Relaxed surfaces of Mn2V2O7 (P-1)

Miller indices refer to the conventional cell with roughly a = 7.0 Å, b = 8.1 Å, c = 11.1 Å, alpha = 86.9°, beta = 71.5°, gamma = 83.7°. A slab's termination, or an adsorbate's site, needn't be the most stable one. Unless it was free, the lattice is the bulk crystal's, which may come from another functional.

A (01-3) slab (32 Mn, 112 O and 32 V atoms, net moment 160 μB), relaxed in r2SCAN+U with the first 62 atoms held:
176
Lattice="6.8764 0 0 0.8023 26.0354 0 0 0 27.0885" pbc="T T F"
V 5.01 10.88 11.346
Mn 1.469 11.933 11.376
V 5.456 4.986 11.495
O 6.198 12.093 11.679
O 2.561 19.644 11.662
Mn 1.764 24.696 11.657
O 3.844 1.499 11.813
O 3.438 11.282 11.856
O 6.587 25.251 11.897
O 1.092 0.785 12.052
O 4.241 14.753 12.093
O 3.835 24.536 12.136
Mn 5.915 1.34 12.292
O 5.118 6.391 12.287
O 1.48 13.942 12.27
V 2.223 21.049 12.454
Mn 6.21 14.102 12.573
V 2.669 15.156 12.603
V 2.411 1.657 12.713
O 5.794 3.716 12.679
O 2.184 5.949 12.707
O 2.344 16.864 12.723
O 5.89 17.799 12.742
V 1.912 7.616 12.832
O 2.056 3.296 12.934
Mn 5.687 21.317 12.905
Mn 5.382 8.205 13.112
O 3.619 21.589 13.296
O 1.21 10.893 13.379
O 0.812 20.88 13.422
O 5.313 10.339 13.529
O 3.257 8.447 13.559
O 0.484 7.893 13.71
O 1.684 23.941 13.666
O 5.754 23.232 13.793
Mn 3.188 10.581 13.976
O 6.514 15.49 14.154
Mn 3.686 23.504 14.183
O 2.681 0.987 14.346
V 6.659 11.17 14.257
O 6.226 1.922 14.365
O 6.387 12.838 14.381
O 2.777 15.07 14.41
V 6.16 17.13 14.375
V 5.902 3.631 14.485
Mn 2.36 4.684 14.515
V 7.15 23.772 14.634
O 0.214 4.844 14.819
O 3.453 12.395 14.802
Mn 2.655 17.446 14.797
O 4.33 4.033 14.995
O 0.602 18.002 15.037
O 5.538 20.286 14.953
O 5.132 7.504 15.233
O 2.786 19.571 15.192
O 4.726 17.287 15.275
O 2.372 6.693 15.41
Mn 0.733 20.126 15.432
O 6.812 25.177 15.427
V 3.115 13.8 15.594
Mn 0.225 6.853 15.713
V 3.56 7.907 15.743
O 3.47 24.948 7.195
O 6.403 24.951 7.231
O 3.262 11.824 7.441
O 6.212 11.921 7.402
O 4.477 17.209 7.396
Mn 1.502 25.338 7.639
O 3.839 4.027 7.905
V 4.925 25.45 7.912
Mn 1.293 11.945 8.02
O 4.09 1.053 8.161
O 0.648 1.197 8.219
O 6.954 3.921 8.189
V 4.736 12.145 8.219
O 0.72 15.558 8.284
V 4.233 18.378 8.435
O 5.495 19.607 8.359
O 2.589 18.864 8.508
Mn 0.681 19.408 8.49
Mn 7.025 5.927 8.578
O 5 6.516 8.625
V 3.73 5.35 8.828
O 0.255 8.136 8.772
O 3.075 8.704 8.812
O 4.655 13.658 8.932
O 7.485 21.446 8.898
O 2.157 5.941 8.987
O 3.425 21.955 9.031
V 0.407 2.572 9.136
Mn 5.096 8.596 9.233
O 1.639 24.117 9.396
Mn 5.378 21.46 9.471
V 1.905 22.447 9.51
Mn 3.933 2.387 9.615
V 1.603 8.89 9.557
O 4.865 10.904 9.557
O 1.314 13.231 9.61
O 4.932 24.782 9.634
O 1.282 10.555 9.692
V 0.982 14.93 9.729
Mn 4.521 15.274 10.031
O 1.906 2.885 10.053
O 4.511 17.621 10.158
O 5.951 2.325 10.273
O 7.292 18.257 10.273
O 2.467 15.747 10.415
O 4.01 4.587 10.52
O 6.883 5.274 10.644
O 6.455 15.28 10.745
Mn 2.346 17.769 10.884
V 5.833 18.391 11.122
O 5.673 22.654 11.124
Mn 1.892 4.577 11.197
O 1.719 8.249 11.232
O 5.505 20.027 11.234
V 5.273 24.33 11.242
O 5.374 9.159 11.259
O 1.836 22.346 11.292
O 3.196 9.627 15.83
V 4.1 20.492 15.846
O 7.536 22.476 15.796
O 6.851 10.538 15.857
Mn 6.678 14.209 15.891
O 3.868 24.794 15.854
V 2.738 0.395 15.966
O 3.7 22.168 15.965
Mn 6.224 1.017 16.204
O 2.116 3.506 16.344
O 1.688 13.513 16.445
O 4.561 14.199 16.569
O 6.104 3.039 16.673
O 1.279 0.529 16.816
O 2.62 16.461 16.816
O 4.059 1.166 16.931
O 6.665 15.901 17.036
Mn 4.05 3.513 17.058
V 0.712 3.856 17.36
O 0.413 8.231 17.396
O 0.38 5.556 17.478
O 3.705 7.882 17.532
V 6.967 9.896 17.531
Mn 4.638 16.399 17.473
O 4.441 20.04 17.455
V 7.467 22.374 17.578
Mn 3.995 23.361 17.617
O 0.858 20.705 17.693
Mn 3.475 10.19 17.856
V 1.287 16.214 17.952
O 6.413 12.846 18.101
O 5.948 22.866 18.057
O 3.915 5.128 18.157
O 1.887 23.376 18.191
O 5.495 10.082 18.276
O 1.439 10.651 18.316
V 4.841 13.436 18.261
O 3.57 12.27 18.464
Mn 1.545 12.859 18.511
Mn 1.815 25.414 18.599
O 6.784 25.957 18.58
V 4.338 0.408 18.653
O 3.878 25.215 18.729
O 0.974 3.229 18.805
V 3.835 6.641 18.87
O 1.616 14.865 18.9
O 1.046 17.589 18.869
O 4.481 17.733 18.927
Mn 0.401 6.841 19.068
O 4.732 14.759 19.184
V 4.448 19.372 19.177
Mn 0.995 19.484 19.45
O 5.308 6.963 19.648
O 4.093 1.577 19.692
O 2.358 6.866 19.687
O 2.97 19.871 19.858
O 5.903 19.874 19.893
